Relaxed structures from a DFT study of gaseous AlMe2(CH2SiMe3); name: dimethyl(trimethylsilylmethyl)aluminium

They can include metastable forms and fragments. An ion may have rearranged or come apart. Learned potentials proposed many of the starting structures.

The neutral form of AlMe2(CH2SiMe3) (1 Al, 6 C, 17 H and 1 Si atoms, singlet), relaxed in ωB97X-D3(BJ):
25
pbc="F F F"
Al 1.596 -0.475 0.522
C 1.246 -2.269 1.225
H 0.68 -2.864 0.486
H 0.649 -2.259 2.152
H 2.176 -2.828 1.426
C 3.091 -0.184 -0.704
H 4.045 -0.12 -0.15
H 2.992 0.75 -1.281
H 3.202 -1.016 -1.421
C -2.233 -0.501 0.809
Si -1.091 0.711 -0.05
C -2.02 2.287 -0.453
C -0.516 -0.074 -1.669
C 0.421 0.999 1
H -1.71 -1.442 1.041
H -3.105 -0.744 0.179
H -2.608 -0.083 1.757
H -2.372 2.778 0.469
H -2.898 2.086 -1.088
H -1.372 3.002 -0.986
H -0.027 -1.054 -1.515
H 0.199 0.574 -2.201
H -1.365 -0.262 -2.345
H 0.137 1.024 2.065
H 0.885 1.963 0.732

The cation of AlMe2(CH2SiMe3) (1 Al, 6 C, 17 H and 1 Si atoms, charge +1, doublet), relaxed in ωB97X-D3(BJ):
25
pbc="F F F"
Al 0.529 1.414 0.184
C -0.719 2.615 -0.665
H -0.212 3.186 -1.463
H -1.582 2.101 -1.115
H -1.106 3.347 0.062
C 2.251 1.492 1.043
H 3.02 1.827 0.326
H 2.237 2.219 1.871
H 2.572 0.521 1.453
C -2.096 -1.238 -0.916
Si -0.48 -1.107 -0.028
C 0.215 -2.666 0.688
C 0.846 -0.424 -1.238
C -0.717 0.107 1.43
H -2.421 -0.269 -1.325
H -2.881 -1.606 -0.238
H -2.012 -1.95 -1.752
H 1.164 -2.483 1.214
H 0.4 -3.396 -0.115
H -0.494 -3.117 1.399
H 0.74 0.539 -1.78
H 0.697 -1.134 -2.071
H 1.885 -0.557 -0.903
H -0.147 -0.019 2.361
H -1.689 0.596 1.577

The anion of AlMe2(CH2SiMe3) (1 Al, 6 C, 17 H and 1 Si atoms, charge -1, doublet), relaxed in ωB97X-D3(BJ):
25
pbc="F F F"
Al 1.618 1.307 0.745
C 1.692 1.864 -1.19
H 0.684 1.88 -1.65
H 2.327 1.2 -1.806
H 2.106 2.885 -1.281
C 0.428 2.549 1.79
H 0.813 3.585 1.785
H 0.333 2.241 2.848
H -0.594 2.578 1.362
C -1.241 -2.724 0.525
Si -0.416 -1.119 -0.063
C -1.79 0.172 -0.116
C 0.144 -1.442 -1.834
C 0.995 -0.605 0.998
H -0.51 -3.55 0.551
H -2.074 -3.024 -0.134
H -1.641 -2.603 1.546
H -2.147 0.404 0.901
H -2.649 -0.186 -0.71
H -1.427 1.112 -0.559
H 0.904 -2.24 -1.86
H 0.592 -0.537 -2.272
H -0.702 -1.756 -2.47
H 1.838 -1.298 0.827
H 0.718 -0.692 2.065

The neutral form of AlMe(CH2SiMe3) (1 Al, 5 C, 14 H and 1 Si atoms, doublet), relaxed in ωB97X-D3(BJ):
21
pbc="F F F"
Al -1.918 -0.584 1.511
C -2.999 -0.948 -0.098
H -2.423 -1.589 -0.79
H -3.22 -0.009 -0.636
H -3.951 -1.462 0.109
C 0.108 0.672 -1.618
Si 0.771 0.288 0.093
C 1.099 -1.561 0.22
C 2.386 1.204 0.351
C -0.496 0.763 1.384
H -0.089 1.75 -1.731
H 0.832 0.379 -2.395
H -0.834 0.136 -1.816
H 1.867 -1.885 -0.501
H 1.449 -1.834 1.229
H 0.189 -2.151 0.008
H 2.234 2.294 0.287
H 3.132 0.921 -0.408
H 2.811 0.982 1.343
H -0.949 1.733 1.102
H 0.002 0.899 2.358

The cation of AlMe(CH2SiMe3) (1 Al, 5 C, 14 H and 1 Si atoms, charge +1, singlet), relaxed in ωB97X-D3(BJ):
21
pbc="F F F"
Al -0.205 -0.371 1.61
C -0.42 0.293 3.388
H -1.323 0.92 3.47
H -0.512 -0.534 4.111
H 0.441 0.914 3.686
C -1.308 -0.147 -2.171
Si 0.125 -0.286 -1.011
C 1.806 -0.157 -1.771
C -0.023 1.293 0.184
C -0.039 -1.674 0.238
H -2.272 -0.15 -1.639
H -1.251 0.77 -2.778
H -1.307 -1.007 -2.86
H 1.911 0.761 -2.369
H 2.604 -0.168 -1.012
H 1.973 -1.016 -2.44
H 0.798 1.557 0.886
H 0.076 2.07 -0.591
H -0.992 1.559 0.661
H 0.849 -2.32 0.317
H -0.928 -2.307 0.094

The anion of AlMe(CH2SiMe3) (1 Al, 5 C, 14 H and 1 Si atoms, charge -1, singlet), relaxed in ωB97X-D3(BJ):
21
pbc="F F F"
Al 0.585 -1.074 2.283
C -1.192 -0.408 3.052
H -1.129 0.015 4.071
H -1.69 0.336 2.398
H -1.87 -1.287 3.102
C -0.602 -0.021 -2.422
Si 0.301 0.005 -0.753
C 2.145 0.034 -1.147
C -0.136 1.66 0.043
C -0.102 -1.401 0.354
H -1.695 0.007 -2.274
H -0.32 0.842 -3.052
H -0.363 -0.943 -2.978
H 2.413 0.899 -1.779
H 2.729 0.082 -0.214
H 2.443 -0.886 -1.679
H 0.41 1.791 0.992
H 0.116 2.506 -0.62
H -1.213 1.713 0.275
H 0.367 -2.316 -0.053
H -1.198 -1.554 0.403
